Computed properties of V2CO2 (I-4m2)

The formula and the starting structure were drawn at random, so another structure may well be more stable.

Structure relaxed by PBE+D3(BJ) in the program VASP. Also run on that structure: LDA (Quantum ESPRESSO).

Computing times, on virtual CPUs of a shared server
Method | k-points | One run
PBE+D3(BJ) (VASP) | 11×11×11 | not given
LDA (Quantum ESPRESSO) | 11×11×11 | 2.3 min on 2 CPUs
One run is the wall time to compute the 5-atom cell from scratch, at fixed geometry with those k-points, plus any analysis of its bands, orbitals and charges, which differs between methods.

The density of states is a broadened average over interpolated bands, and can be 20% or more from the value at the Fermi level itself. The formation energy's elemental references include diamond-cubic C. Bulk V2CO2 was computed with parallel spins. At its relaxed geometry under PBEsol, the lower of two antiparallel starts ends within 15 meV per magnetic atom, so the true order is left open.

Property | PBE+D3(BJ) | LDA
Formation energy (eV/atom) | −1.228 | n/a
Spin moment per atom (μB) | 0.14 | 0.09
Volume per atom (Å³) | 11.91 | n/a
Density of states at E_F (states/eV per atom) | 0.76 | 0.83

It has no band gap in PBE+D3(BJ), and the states at the Fermi level are mainly V d.

The crystal is tetragonal (I-4m2). Its primitive cell in extended XYZ format, in Å:
5
Lattice="0 -3.0959 0 -3.0959 0 0 1.5479 -1.5479 -6.2118" pbc="T T T"
C -1.548 -1.548 0
O 0 -3.096 -2.078
O -1.548 -1.548 -4.133
V 0 -1.548 -1.194
V 0 -1.548 -5.017